Relaxed structures: Im-3m W(100) on Ia-3 Mg3P2(110)

19 cells of W(100) on 2 of Mg3P2(110), with [03-1] along [1-1-1]; the film is strained by +4.4% and +2.4% in the plane and −2.3% along its normal. The learned potential PET-MAD placed the film on the substrate, for up to three pairs of terminations. DFT then relaxed up to 6 Å on each side of the interface, with the rest of the substrate held and the rest of the film rigid, and the same atoms of each slab alone.

The interface (Mg120P80W152), relaxed in r2SCAN+rVV10:
352
Lattice="10.365 0 0 3.455 19.5445 0 0 0 44.8" pbc="T T F"
P 4.991 0.206 6.58
P 11.901 9.979 6.58
Mg 4.308 2.537 6.721
Mg 0.942 4.81 6.733
P 5.168 7.393 6.737
Mg 11.218 12.309 6.721
Mg 7.852 14.582 6.733
P 12.078 17.165 6.737
P 1.788 2.481 6.808
P 8.698 12.253 6.808
P 8.851 4.699 6.96
Mg 7.427 6.688 6.994
Mg 2.829 7.98 7.02
P 5.396 14.472 6.96
Mg 3.972 16.46 6.994
Mg 9.739 17.752 7.02
Mg 2.648 0.105 7.313
Mg 9.717 2.337 7.267
Mg 9.558 9.878 7.313
Mg 6.262 12.109 7.267
P 1.909 6.114 8.633
P 8.819 15.886 8.633
Mg 4.548 5.986 8.736
Mg 5.895 8.783 8.701
Mg 11.458 15.758 8.736
Mg 12.805 18.555 8.701
Mg 5.914 1.007 8.769
Mg 2.459 10.779 8.769
P 5.062 3.515 8.942
P 8.44 8.296 8.866
P 11.972 13.287 8.942
P 4.985 18.069 8.866
Mg 7.559 3.778 9.002
Mg 9.767 6.092 9.041
Mg 4.104 13.55 9.002
Mg 6.312 15.864 9.041
P 8.466 1.343 9.137
Mg 2.455 3.569 9.076
P 5.011 11.115 9.137
Mg 9.365 13.341 9.076
Mg 2.421 7.316 10.819
P 5.008 7.455 10.849
Mg 9.528 9.653 10.764
Mg 9.332 17.088 10.819
P 11.918 17.227 10.849
Mg 6.073 19.426 10.764
P 5.178 0.009 11.044
Mg 9.758 2.58 11.005
P 8.645 4.902 11.041
P 12.088 9.781 11.044
Mg 6.303 12.352 11.005
P 5.189 14.675 11.041
Mg 7.49 7.204 11.092
Mg 4.035 16.976 11.092
P 1.894 2.333 11.215
Mg 4.51 2.474 11.249
P 8.804 12.105 11.215
Mg 11.42 12.246 11.249
Mg 7.739 0.096 11.303
Mg 4.284 9.868 11.303
P 8.801 8.435 12.944
P 5.346 18.208 12.944
Mg 7.515 3.682 13.005
Mg 4.51 6.284 13.007
Mg 4.06 13.454 13.005
Mg 11.42 16.056 13.007
P 8.801 1.452 13.144
Mg 9.76 5.996 13.059
P 1.891 6.338 13.144
P 5.346 11.225 13.144
Mg 6.305 15.768 13.059
P 8.801 16.111 13.144
Mg 2.4 3.871 13.228
Mg 9.31 13.643 13.228
Mg 0.966 0.983 13.282
P 5.019 3.78 13.343
Mg 11.331 8.79 13.28
Mg 7.876 10.756 13.282
P 11.929 13.552 13.343
Mg 7.876 18.562 13.28
Mg 7.876 -0.001 14.984
Mg 7.739 7.52 15.038
Mg 4.421 9.771 14.984
Mg 4.284 17.292 15.038
P 8.474 5.002 15.059
P 5.019 14.774 15.059
Mg 4.284 2.156 15.205
Mg 11.194 11.928 15.205
P 1.727 2.443 15.259
Mg 9.536 2.73 15.314
P 5.183 7.329 15.259
P 8.637 12.215 15.259
Mg 6.081 12.502 15.314
P 12.092 17.101 15.259
Mg 5.944 4.887 15.535
Mg 2.626 7.139 15.48
P 1.891 9.657 15.459
Mg 12.854 14.659 15.535
Mg 9.536 16.911 15.48
P 8.801 19.429 15.459
P 8.801 1.106 17.175
Mg 2.489 3.903 17.236
Mg 9.399 5.869 17.238
P 5.346 10.878 17.175
Mg 9.399 13.675 17.236
Mg 5.944 15.641 17.238
Mg 1.055 1.015 17.291
Mg 7.965 10.787 17.291
P 5.019 3.434 17.375
P 8.474 8.32 17.375
P 11.929 13.206 17.375
P 5.019 18.092 17.375
Mg 6.305 1.204 17.514
Mg 5.855 8.374 17.512
Mg 10.97 8.662 17.459
Mg 2.85 10.977 17.514
Mg 12.765 18.147 17.512
Mg 7.515 18.434 17.459
P 1.564 6.223 17.575
P 8.474 15.995 17.575
Mg 6.081 4.79 19.215
Mg 2.626 14.562 19.215
Mg 9.31 2.413 19.27
P 1.564 2.558 19.291
Mg 5.855 12.185 19.27
P 8.474 12.331 19.291
Mg 2.85 7.458 19.436
Mg 9.76 17.23 19.436
P 5.182 0 19.491
Mg 4.06 2.314 19.545
P 8.637 4.886 19.491
P 1.728 9.772 19.491
Mg 10.97 12.087 19.545
P 5.183 14.658 19.491
P 5.346 7.214 19.691
Mg 7.965 7.36 19.712
P 12.256 16.986 19.691
Mg 4.51 17.132 19.712
Mg 11.194 4.982 19.767
Mg 7.739 14.755 19.767
Mg 1.068 1.314 21.424
P 5.387 3.56 21.363
Mg 7.47 18.346 21.432
Mg 6.362 1.129 21.46
Mg 2.929 10.819 21.5
Mg 8.012 11.15 21.538
P 12.22 13.303 21.469
P 1.914 6.345 21.568
Mg 10.923 8.607 21.581
P 8.835 1.509 21.718
Mg 7.899 3.967 21.715
Mg 4.424 5.87 21.682
Mg 5.879 8.762 21.667
P 5.389 11.269 21.656
Mg 4.385 13.676 21.748
P 8.812 16.126 21.653
Mg 12.723 18.558 21.701
P 8.441 8.696 21.78
Mg 11.364 15.655 21.825
P 4.993 18.39 21.863
Mg 7.721 14.56 23.202
Mg 1.231 4.773 23.341
Mg 11.004 11.982 23.278
P 4.999 0.132 23.361
Mg 4.342 2.582 23.38
P 1.757 9.811 23.472
P 1.823 2.35 23.563
P 9.079 5.065 23.622
P 5.203 7.251 23.674
Mg 7.765 7.272 23.71
Mg 2.672 7.52 23.733
Mg 9.543 17.539 23.73
P 8.566 12.263 23.836
Mg 4.24 17.028 23.816
P 12.058 17.235 23.797
P 5.254 14.645 23.944
Mg 9.657 2.513 24.007
Mg 5.905 12.025 24.037
Mg 6.018 19.484 24.127
Mg 4.512 5.453 25.386
Mg 7.541 4.596 25.473
P 5.587 3.168 25.576
P 2.117 5.466 25.666
Mg 10.188 6.315 25.737
Mg 5.344 0.672 25.826
Mg 11.856 19.28 25.84
Mg 4.697 8.369 25.937
Mg 11.784 9.303 25.926
Mg 8.79 10.438 25.85
Mg 2.365 2.269 26.005
Mg 9.673 13.428 25.966
Mg 3.56 15.141 25.961
Mg 11.039 16.337 26.022
Mg 6.672 14.492 26.072
P 4.582 18.558 26.343
P 5.759 11.187 26.472
P 7.68 7.237 26.56
P 2.458 12.354 26.62
P 7.848 17.485 26.583
P 9.625 3.181 26.686
W 7.518 2.136 27.58
W 2.51 7.13 27.588
W 6.681 19.459 27.611
W 0.214 1.011 27.654
W 4.481 3.094 27.736
W 1.297 4.235 27.68
W 9.665 8.287 27.724
W 3.582 10.386 27.679
W 10.845 11.34 27.749
W 4.626 13.223 27.72
W 11.898 14.341 27.745
W 8.781 15.468 27.709
W 5.679 16.598 27.676
W 13.059 17.465 27.738
W 9.857 18.468 27.729
W 5.734 6.232 27.81
W 6.702 9.285 27.755
W 7.652 12.358 27.777
W 8.66 5.181 27.895
W 8.511 0.012 29.088
W 5.427 1.035 29.093
W 2.337 2.08 29.092
W 3.501 5.159 29.111
W 10.789 6.233 29.139
W 4.552 8.226 29.112
W 11.835 9.258 29.101
W 9.8 13.39 29.149
W 6.704 14.423 29.133
W 3.634 15.427 29.13
W 10.899 16.457 29.142
W 9.612 3.051 29.225
W 6.524 4.08 29.171
W 8.749 10.334 29.163
W 5.63 11.317 29.202
W 2.544 12.339 29.226
W 7.78 17.503 29.193
W 4.689 18.545 29.164
W 7.679 7.25 29.258
W 3.348 0.031 30.705
W 0.257 1.037 30.718
W 7.526 2.042 30.709
W 4.433 3.084 30.734
W 1.379 4.129 30.712
W 2.473 7.22 30.705
W 9.758 8.264 30.749
W 3.543 10.272 30.727
W 10.819 11.328 30.748
W 4.626 13.395 30.74
W 11.896 14.418 30.744
W 8.807 15.444 30.735
W 5.71 16.469 30.725
W 12.977 17.49 30.732
W 9.895 18.529 30.725
W 8.649 5.151 30.756
W 5.54 6.178 30.756
W 6.646 9.281 30.752
W 7.726 12.374 30.753
W 8.532 0.009 32.219
W 5.438 1.032 32.22
W 2.351 2.069 32.222
W 9.633 3.088 32.244
W 6.539 4.112 32.236
W 3.452 5.156 32.221
W 10.739 6.183 32.231
W 4.541 8.241 32.231
W 11.825 9.27 32.226
W 8.733 10.306 32.244
W 5.631 11.331 32.241
W 2.541 12.357 32.247
W 9.811 13.394 32.239
W 6.72 14.423 32.233
W 3.629 15.444 32.232
W 10.904 16.471 32.232
W 7.808 17.503 32.236
W 4.716 18.531 32.228
W 7.637 7.219 32.256
W 3.358 0.013 33.807
W 0.267 1.042 33.807
W 7.541 2.07 33.807
W 4.449 3.099 33.807
W 1.358 4.128 33.807
W 8.632 5.156 33.807
W 5.541 6.185 33.807
W 2.449 7.214 33.807
W 9.723 8.242 33.807
W 6.632 9.271 33.807
W 3.54 10.3 33.807
W 10.814 11.328 33.807
W 7.723 12.357 33.807
W 4.631 13.386 33.807
W 11.905 14.414 33.807
W 8.814 15.443 33.807
W 5.722 16.471 33.807
W 12.996 17.5 33.807
W 9.905 18.529 33.807
W 8.541 0.015 35.304
W 5.45 1.043 35.304
W 2.359 2.072 35.304
W 9.632 3.1 35.304
W 6.541 4.129 35.304
W 3.45 5.158 35.304
W 10.723 6.186 35.304
W 7.632 7.215 35.304
W 4.541 8.244 35.304
W 11.815 9.272 35.304
W 8.723 10.301 35.304
W 5.632 11.33 35.304
W 2.541 12.358 35.304
W 9.814 13.387 35.304
W 6.723 14.416 35.304
W 3.632 15.444 35.304
W 10.905 16.473 35.304
W 7.814 17.502 35.304
W 4.723 18.53 35.304
W 3.36 0.015 36.939
W 0.269 1.044 36.939
W 7.543 2.072 36.939
W 4.451 3.101 36.939
W 1.36 4.13 36.939
W 8.634 5.159 36.939
W 5.543 6.187 36.939
W 2.451 7.216 36.939
W 9.725 8.244 36.939
W 6.633 9.273 36.939
W 3.542 10.302 36.939
W 10.816 11.33 36.939
W 7.725 12.359 36.939
W 4.633 13.388 36.939
W 11.907 14.416 36.939
W 8.816 15.445 36.939
W 5.724 16.474 36.939
W 12.998 17.502 36.939
W 9.907 18.531 36.939
W 8.548 0.015 38.245
W 5.457 1.044 38.245
W 2.366 2.073 38.245
W 9.639 3.101 38.245
W 6.548 4.13 38.245
W 3.457 5.159 38.245
W 10.73 6.187 38.245
W 7.639 7.216 38.245
W 4.548 8.245 38.245
W 11.822 9.273 38.245
W 8.73 10.302 38.245
W 5.639 11.331 38.245
W 2.548 12.359 38.245
W 9.821 13.388 38.245
W 6.73 14.417 38.245
W 3.639 15.445 38.245
W 10.912 16.474 38.245
W 7.821 17.503 38.245
W 4.73 18.531 38.245

The strained slab of Im-3m W(100) alone (W152), relaxed in r2SCAN+rVV10:
152
Lattice="10.365 0 0 3.455 19.5445 0 0 0 24" pbc="T T F"
W 3.619 0.197 6.773
W 10.338 0.92 6.783
W 7.804 2.233 6.777
W 4.159 2.977 6.775
W 1.639 4.277 6.771
W 8.336 5.012 6.775
W 5.829 6.333 6.778
W 2.173 7.07 6.771
W 10.019 8.373 6.772
W 6.363 9.127 6.778
W 3.835 10.431 6.783
W 10.562 11.154 6.774
W 7.92 12.41 6.799
W 4.417 13.247 6.804
W 11.997 14.458 6.82
W 5.598 16.44 6.815
W 13.228 17.654 6.797
W 9.677 18.479 6.793
W 8.832 15.454 6.853
W 6.728 14.43 8.13
W 10.899 16.465 8.133
W 5.489 1.069 8.181
W 2.306 2.056 8.18
W 9.674 3.124 8.179
W 6.483 4.111 8.185
W 3.491 5.184 8.182
W 10.679 6.168 8.179
W 7.686 7.241 8.181
W 4.5 8.224 8.179
W 11.868 9.298 8.178
W 8.686 10.285 8.179
W 5.704 11.368 8.17
W 2.498 12.355 8.164
W 9.848 13.398 8.151
W 3.625 15.446 8.158
W 7.771 17.493 8.15
W 4.765 18.546 8.169
W 11.926 19.529 8.169
W 3.364 0.031 9.738
W 0.243 1.036 9.738
W 7.547 2.086 9.739
W 4.43 3.101 9.744
W 1.366 4.143 9.739
W 8.619 5.154 9.737
W 5.554 6.2 9.739
W 2.44 7.209 9.74
W 9.74 8.251 9.741
W 6.626 9.266 9.739
W 3.562 10.318 9.736
W 10.806 11.323 9.739
W 4.636 13.392 9.733
W 12.99 17.506 9.731
W 7.742 12.383 9.756
W 11.903 14.427 9.765
W 8.811 15.448 9.752
W 5.72 16.467 9.762
W 9.882 18.515 9.75
W 8.537 0.018 11.255
W 5.443 1.046 11.264
W 2.359 2.08 11.263
W 9.625 3.103 11.265
W 6.544 4.137 11.268
W 3.443 5.16 11.268
W 10.728 6.191 11.266
W 7.627 7.215 11.267
W 4.546 8.249 11.265
W 11.813 9.272 11.261
W 8.728 10.306 11.263
W 5.634 11.334 11.255
W 2.546 12.362 11.257
W 9.817 13.392 11.255
W 6.724 14.42 11.259
W 3.63 15.449 11.255
W 10.9 16.478 11.258
W 7.808 17.506 11.253
W 4.714 18.535 11.258
W 3.357 0.019 12.825
W 0.266 1.048 12.825
W 7.54 2.076 12.825
W 4.448 3.105 12.825
W 1.357 4.133 12.825
W 8.631 5.162 12.825
W 5.54 6.191 12.825
W 2.448 7.219 12.825
W 9.722 8.248 12.825
W 6.63 9.277 12.825
W 3.539 10.305 12.825
W 10.813 11.334 12.825
W 7.722 12.363 12.825
W 4.63 13.391 12.825
W 11.904 14.42 12.825
W 8.813 15.449 12.825
W 5.721 16.477 12.825
W 12.995 17.506 12.825
W 9.904 18.535 12.825
W 8.54 0.02 14.322
W 5.449 1.049 14.322
W 2.358 2.078 14.322
W 9.631 3.106 14.322
W 6.54 4.135 14.322
W 3.449 5.164 14.322
W 10.722 6.192 14.322
W 7.631 7.221 14.322
W 4.54 8.25 14.322
W 11.813 9.278 14.322
W 8.722 10.307 14.322
W 5.631 11.336 14.322
W 2.539 12.364 14.322
W 9.813 13.393 14.322
W 6.722 14.422 14.322
W 3.63 15.45 14.322
W 10.904 16.479 14.322
W 7.813 17.508 14.322
W 4.721 18.536 14.322
W 3.359 0.021 15.956
W 0.268 1.05 15.956
W 7.542 2.078 15.956
W 4.45 3.107 15.956
W 1.359 4.136 15.956
W 8.633 5.164 15.956
W 5.541 6.193 15.956
W 2.45 7.222 15.956
W 9.724 8.25 15.956
W 6.632 9.279 15.956
W 3.541 10.308 15.956
W 10.815 11.336 15.956
W 7.723 12.365 15.956
W 4.632 13.394 15.956
W 11.906 14.422 15.956
W 8.815 15.451 15.956
W 5.723 16.48 15.956
W 12.997 17.508 15.956
W 9.906 18.537 15.956
W 8.547 0.021 17.262
W 5.456 1.05 17.262
W 2.365 2.079 17.262
W 9.638 3.107 17.262
W 6.547 4.136 17.262
W 3.456 5.165 17.262
W 10.729 6.193 17.262
W 7.638 7.222 17.262
W 4.547 8.251 17.262
W 11.821 9.279 17.262
W 8.729 10.308 17.262
W 5.638 11.336 17.262
W 2.546 12.365 17.262
W 9.82 13.394 17.262
W 6.729 14.423 17.262
W 3.638 15.451 17.262
W 10.911 16.48 17.262
W 7.82 17.509 17.262
W 4.729 18.537 17.262

The interface (Mg120P80W152), relaxed in r2SCAN+rVV10:
352
Lattice="10.365 0 0 3.455 19.5445 0 0 0 44.8" pbc="T T F"
P 1.97 6.042 6.571
P 8.88 15.814 6.571
P 4.918 3.377 6.835
P 8.541 8.316 6.758
P 11.828 13.149 6.835
P 5.086 18.088 6.758
Mg 5.913 1.076 6.86
Mg 2.458 10.848 6.86
P 8.389 1.398 6.991
Mg 4.399 5.837 6.955
Mg 6.279 9.114 6.954
P 4.934 11.17 6.991
Mg 11.309 15.609 6.955
Mg 13.189 18.886 6.954
Mg 9.985 6.368 7.102
Mg 6.53 16.14 7.102
Mg 2.368 3.721 7.222
Mg 9.278 13.493 7.222
Mg 7.32 3.669 7.319
Mg 3.865 13.441 7.319
Mg 9.5 9.647 8.596
Mg 6.045 19.419 8.596
Mg 2.407 7.288 8.704
P 5.074 7.511 8.711
Mg 9.317 17.06 8.704
P 11.984 17.283 8.711
Mg 9.743 2.533 8.88
P 8.752 4.895 8.925
Mg 7.602 7.211 8.904
Mg 6.288 12.305 8.88
P 5.297 14.667 8.925
Mg 4.147 16.983 8.904
P 12.049 9.751 8.971
P 8.594 19.523 8.971
Mg 7.687 0.139 9.215
P 1.855 2.284 9.178
Mg 4.47 2.453 9.217
Mg 4.232 9.912 9.215
P 8.765 12.056 9.178
Mg 11.38 12.225 9.217
Mg 7.545 3.701 10.937
Mg 4.535 6.312 10.909
P 8.79 8.423 10.885
Mg 4.09 13.473 10.937
Mg 11.445 16.084 10.909
P 5.335 18.195 10.885
Mg 9.771 6.023 11.022
Mg 6.316 15.795 11.022
P 8.79 1.45 11.076
P 1.907 6.345 11.076
P 5.335 11.223 11.076
P 8.817 16.117 11.076
Mg 0.948 0.952 11.23
Mg 2.387 3.877 11.163
Mg 11.293 8.777 11.222
Mg 7.858 10.724 11.23
Mg 9.297 13.649 11.163
Mg 7.838 18.549 11.222
P 5.031 3.797 11.265
P 11.941 13.569 11.265
Mg 7.876 -0.001 12.905
Mg 4.421 9.771 12.905
P 8.474 5.002 12.981
Mg 7.739 7.52 12.96
P 5.019 14.774 12.981
Mg 4.284 17.292 12.96
Mg 4.284 2.156 13.127
Mg 11.194 11.928 13.127
P 1.727 2.443 13.181
Mg 9.536 2.73 13.236
P 5.183 7.329 13.181
P 8.637 12.215 13.181
Mg 6.081 12.502 13.236
P 12.092 17.101 13.181
Mg 2.626 7.139 13.402
P 1.891 9.657 13.381
Mg 9.536 16.911 13.402
P 8.801 19.429 13.381
Mg 5.944 4.887 13.457
Mg 12.854 14.659 13.457
P 8.801 1.106 15.097
P 5.346 10.878 15.097
Mg 1.055 1.015 15.213
Mg 2.489 3.903 15.158
Mg 9.399 5.869 15.16
Mg 7.965 10.787 15.213
Mg 9.399 13.675 15.158
Mg 5.944 15.641 15.16
P 5.019 3.434 15.297
P 8.474 8.32 15.297
P 11.929 13.206 15.297
P 5.019 18.092 15.297
Mg 6.305 1.204 15.435
Mg 5.855 8.374 15.434
Mg 10.97 8.662 15.381
Mg 2.85 10.977 15.435
Mg 12.765 18.147 15.434
Mg 7.515 18.434 15.381
P 1.564 6.223 15.497
P 8.474 15.995 15.497
Mg 6.081 4.79 17.137
Mg 2.626 14.562 17.137
Mg 9.31 2.413 17.192
P 1.564 2.558 17.213
Mg 5.855 12.185 17.192
P 8.474 12.331 17.213
P 5.182 0 17.413
P 8.637 4.886 17.413
Mg 2.85 7.458 17.358
P 1.728 9.772 17.413
P 5.183 14.658 17.413
Mg 9.76 17.23 17.358
Mg 4.06 2.314 17.467
Mg 10.97 12.087 17.467
P 5.346 7.214 17.612
Mg 7.965 7.36 17.634
P 12.256 16.986 17.612
Mg 4.51 17.132 17.634
Mg 11.194 4.982 17.688
Mg 7.739 14.755 17.688
P 5.346 3.549 19.329
P 12.256 13.322 19.329
Mg 6.305 1.11 19.444
Mg 1.055 1.398 19.391
Mg 10.97 8.568 19.39
Mg 2.85 10.882 19.444
Mg 7.965 11.17 19.391
Mg 7.515 18.34 19.39
P 8.801 1.452 19.528
P 1.891 6.338 19.528
P 5.346 11.225 19.528
P 8.801 16.111 19.528
Mg 5.855 8.757 19.613
Mg 12.765 18.53 19.613
Mg 7.876 3.904 19.665
Mg 4.421 5.869 19.667
P 8.474 8.666 19.728
Mg 4.421 13.676 19.665
Mg 11.331 15.642 19.667
P 5.019 18.438 19.728
Mg 1.034 4.889 21.324
Mg 4.303 2.664 21.439
P 11.844 9.88 21.378
Mg 11.186 12.433 21.401
Mg 7.912 14.672 21.443
P 5.062 0.146 21.489
Mg 4.252 16.785 21.542
Mg 7.73 7.061 21.614
Mg 2.713 7.691 21.613
P 1.749 2.485 21.706
P 5.203 7.215 21.727
P 12.05 17.047 21.698
Mg 9.509 17.392 21.733
Mg 9.591 2.265 21.839
P 8.886 4.811 21.805
Mg 6.125 12.011 21.818
P 8.662 12.203 21.76
Mg 2.555 0.061 21.855
P 5.363 14.529 21.871
Mg 9.362 9.727 21.993
Mg 13.024 18.802 23.179
Mg 7.37 3.664 23.356
P 1.887 6.114 23.392
Mg 2.342 10.74 23.509
P 4.807 10.922 23.554
P 8.722 15.844 23.645
P 5.01 18.202 23.55
Mg 5.895 8.759 23.667
P 12.03 13.33 23.661
Mg 6.189 16.051 23.728
P 4.94 3.436 23.765
Mg 4.18 13.368 23.838
Mg 5.756 0.988 23.851
P 8.332 1.303 23.857
P 8.41 8.221 23.873
Mg 11.36 15.783 23.94
Mg 2.327 3.713 24.041
Mg 4.419 5.954 24.028
Mg 9.757 6.01 23.988
Mg 9.467 13.339 23.986
Mg 1.831 7.703 25.244
P 11.654 9.998 25.759
Mg 9.408 2.614 25.904
Mg 8.495 9.874 25.91
Mg 7.779 17.076 25.94
Mg 2.073 1.5 26.03
Mg 6.257 3.84 26.021
Mg 7.402 6.884 25.953
Mg 5.438 11.09 25.959
Mg 2.306 12.259 25.974
Mg 4.585 18.143 25.988
Mg 11.822 19.248 26.011
Mg 6.608 14.024 26.076
P 4.425 7.906 26.372
P 5.276 0.608 26.509
P 10.656 16.289 26.521
P 3.358 4.675 26.613
P 10.531 5.836 26.58
P 9.573 12.956 26.584
P 3.529 15.09 26.633
W 1.212 3.81 27.607
W 3.223 9.837 27.633
W 4.259 2.67 27.746
W 8.462 4.765 27.655
W 5.274 5.876 27.693
W 2.35 6.727 27.743
W 9.65 7.847 27.746
W 6.359 8.916 27.729
W 10.626 10.987 27.724
W 7.567 11.976 27.748
W 4.403 13.073 27.716
W 11.65 14.185 27.68
W 5.572 16.093 27.712
W 12.794 17.05 27.66
W 10.445 0.631 27.795
W 7.252 1.678 27.76
W 8.74 15.048 27.753
W 9.722 18.177 27.77
W 6.725 19.185 27.756
W 2.167 1.678 29.149
W 9.453 2.734 29.106
W 6.372 3.766 29.134
W 7.467 6.866 29.097
W 8.549 9.922 29.13
W 5.418 10.959 29.114
W 2.348 11.989 29.124
W 4.553 18.136 29.143
W 5.268 0.678 29.234
W 3.273 4.748 29.222
W 10.529 5.794 29.18
W 4.345 7.889 29.172
W 11.639 8.871 29.173
W 9.644 13.025 29.221
W 6.541 14.042 29.155
W 3.447 15.08 29.218
W 10.737 16.113 29.222
W 7.632 17.116 29.164
W 11.835 19.195 29.158
W 1.165 3.741 30.723
W 8.45 4.785 30.718
W 5.374 5.817 30.729
W 2.271 6.834 30.741
W 9.529 7.87 30.748
W 6.45 8.906 30.735
W 3.357 9.938 30.727
W 10.632 10.944 30.742
W 7.531 11.971 30.744
W 4.452 13.003 30.741
W 11.734 14.036 30.745
W 5.544 16.097 30.749
W 12.827 17.135 30.743
W 10.452 0.672 30.759
W 7.375 1.715 30.754
W 4.267 2.724 30.757
W 8.626 15.064 30.761
W 9.725 18.165 30.76
W 6.622 19.175 30.761
W 2.173 1.699 32.247
W 9.449 2.731 32.233
W 6.365 3.764 32.241
W 10.541 5.809 32.241
W 7.452 6.841 32.227
W 4.364 7.87 32.24
W 11.635 8.897 32.245
W 8.54 9.922 32.24
W 5.449 10.954 32.237
W 2.362 11.98 32.24
W 6.54 14.035 32.246
W 4.546 18.156 32.245
W 11.823 19.186 32.248
W 5.271 0.673 32.261
W 3.272 4.779 32.254
W 9.632 13.007 32.254
W 3.457 15.067 32.253
W 10.728 16.099 32.255
W 7.636 17.124 32.253
W 10.453 0.669 33.819
W 7.361 1.697 33.819
W 4.27 2.726 33.819
W 1.179 3.754 33.819
W 8.452 4.783 33.819
W 5.361 5.812 33.819
W 2.27 6.84 33.819
W 9.543 7.869 33.819
W 6.452 8.898 33.819
W 3.361 9.926 33.819
W 10.634 10.955 33.819
W 7.543 11.984 33.819
W 4.452 13.012 33.819
W 11.726 14.041 33.819
W 8.634 15.07 33.819
W 5.543 16.098 33.819
W 12.817 17.127 33.819
W 9.725 18.156 33.819
W 6.634 19.184 33.819
W 5.271 0.67 35.316
W 2.179 1.699 35.316
W 9.453 2.727 35.316
W 6.362 3.756 35.316
W 3.27 4.785 35.316
W 10.544 5.813 35.316
W 7.453 6.842 35.316
W 4.361 7.871 35.316
W 11.635 8.899 35.316
W 8.544 9.928 35.316
W 5.452 10.957 35.316
W 2.361 11.985 35.316
W 9.635 13.014 35.316
W 6.543 14.043 35.316
W 3.452 15.071 35.316
W 10.726 16.1 35.316
W 7.634 17.128 35.316
W 4.543 18.157 35.316
W 11.817 19.186 35.316
W 10.454 0.671 36.951
W 7.363 1.699 36.951
W 4.272 2.728 36.951
W 1.181 3.757 36.951
W 8.454 4.785 36.951
W 5.363 5.814 36.951
W 2.272 6.843 36.951
W 9.545 7.871 36.951
W 6.454 8.9 36.951
W 3.363 9.929 36.951
W 10.636 10.957 36.951
W 7.545 11.986 36.951
W 4.454 13.015 36.951
W 11.727 14.043 36.951
W 8.636 15.072 36.951
W 5.545 16.101 36.951
W 12.819 17.129 36.951
W 9.727 18.158 36.951
W 6.636 19.186 36.951
W 5.278 0.671 38.257
W 2.186 1.7 38.257
W 9.46 2.728 38.257
W 6.369 3.757 38.257
W 3.277 4.786 38.257
W 10.551 5.814 38.257
W 7.46 6.843 38.257
W 4.368 7.872 38.257
W 11.642 8.9 38.257
W 8.551 9.929 38.257
W 5.459 10.957 38.257
W 2.368 11.986 38.257
W 9.642 13.015 38.257
W 6.55 14.043 38.257
W 3.459 15.072 38.257
W 10.733 16.101 38.257
W 7.641 17.13 38.257
W 4.55 18.158 38.257
W 11.824 19.187 38.257
